Relaxed point defects in Zr7SnInRh (P4/mmm)

Each is one defect in a periodic cell, named by the atoms that it adds and removes. Nearby atoms may have rearranged, and its site needn't be the most stable one. Unless it was free, the lattice is the bulk crystal's, which may come from another functional.

One In vacancy (In9Rh10Sn10Zr70), relaxed in PBEsol:
99
Lattice="-4.4188 -8.8377 0 -8.8377 4.4188 0 -13.2565 -8.8377 -21.0912" pbc="T T T"
Zr -17.672 -15.474 -21.077
Zr -24.31 -13.26 -21.077
Zr -19.878 -13.262 -21.077
Zr -15.467 -13.256 -21.076
Zr -22.1 -11.053 -21.078
Zr -17.669 -11.04 -21.078
Zr -19.89 -8.832 -21.077
Zr -15.459 -8.834 -21.077
Zr -22.098 -6.62 -21.077
Zr -17.674 -6.629 -21.077
Sn -22.092 -13.263 -18.877
Sn -17.671 -13.255 -18.877
Zr -24.306 -11.055 -18.863
Zr -19.884 -11.049 -18.868
Zr -15.466 -11.042 -18.862
Sn -22.099 -8.841 -18.878
Sn -17.678 -8.834 -18.877
Zr -19.891 -6.628 -18.863
Zr -15.46 -6.631 -18.861
Sn -13.257 -8.839 -18.843
Zr -19.878 -13.259 -16.693
Zr -15.466 -13.259 -16.691
Zr -22.096 -11.054 -16.694
Zr -13.262 -11.066 -16.697
Zr -17.674 -11.043 -16.694
Zr -19.889 -8.838 -16.694
Zr -15.481 -8.835 -16.693
Zr -17.675 -6.631 -16.691
Zr -13.252 -6.615 -16.696
Zr -19.869 -4.426 -16.696
In -13.26 -13.249 -14.472
Zr -19.885 -11.051 -14.462
Zr -15.475 -11.052 -14.472
In -17.665 -8.837 -14.471
Zr -19.883 -6.639 -14.473
Zr -15.468 -6.622 -14.471
Zr -11.041 -6.631 -14.471
In -17.686 -4.424 -14.471
In -13.254 -4.432 -14.471
Zr -17.672 -11.051 -12.295
Zr -13.26 -11.051 -12.307
Zr -19.882 -8.835 -12.296
Zr -15.469 -8.833 -12.307
Zr -11.042 -8.843 -12.305
Zr -17.676 -6.63 -12.302
Zr -13.251 -6.627 -12.306
Zr -8.839 -6.626 -12.295
Zr -15.469 -4.422 -12.294
Zr -11.046 -4.419 -12.303
Rh -15.467 -11.044 -10.57
Rh -11.049 -11.047 -10.569
Rh -17.666 -8.837 -10.556
Rh -13.256 -8.837 -10.597
Rh -8.847 -8.838 -10.556
Rh -15.463 -6.627 -10.571
Rh -11.048 -6.628 -10.571
Rh -13.257 -4.428 -10.558
Rh -8.837 -4.41 -10.557
Rh -15.464 -2.209 -10.555
Zr -15.466 -8.835 -8.828
Zr -11.047 -8.837 -8.828
Zr -17.675 -6.626 -8.82
Zr -13.256 -6.626 -8.829
Zr -8.839 -6.626 -8.82
Zr -15.467 -4.418 -8.82
Zr -11.046 -4.418 -8.82
Zr -6.628 -4.417 -8.82
Zr -13.255 -2.209 -8.82
Zr -8.839 -2.207 -8.83
In -13.256 -8.835 -6.636
In -8.837 -8.835 -6.632
Zr -15.464 -6.627 -6.632
Zr -11.049 -6.626 -6.633
Zr -6.627 -6.626 -6.633
In -13.256 -4.416 -6.633
In -8.837 -4.417 -6.632
Zr -11.044 -2.204 -6.633
Zr -6.629 -2.204 -6.632
In -13.257 0.003 -6.632
Zr -6.629 -8.836 -4.384
Zr -13.256 -6.628 -4.384
Zr -8.839 -6.626 -4.383
Zr -11.046 -4.419 -4.386
Zr -6.629 -4.418 -4.383
Zr -13.255 -2.208 -4.382
Zr -8.838 -2.208 -4.384
Zr -4.42 -2.208 -4.382
Zr -11.047 0.001 -4.386
Zr -6.63 0.002 -4.386
Zr -11.05 -6.626 -2.204
Zr -6.624 -6.63 -2.206
Sn -13.256 -4.419 -2.193
Sn -8.836 -4.42 -2.188
Sn -4.417 -4.417 -2.189
Zr -11.048 -2.212 -2.204
Zr -6.628 -2.208 -2.202
Zr -2.208 -2.204 -2.205
Sn -8.839 -0.001 -2.188
Sn -4.421 0.002 -2.189
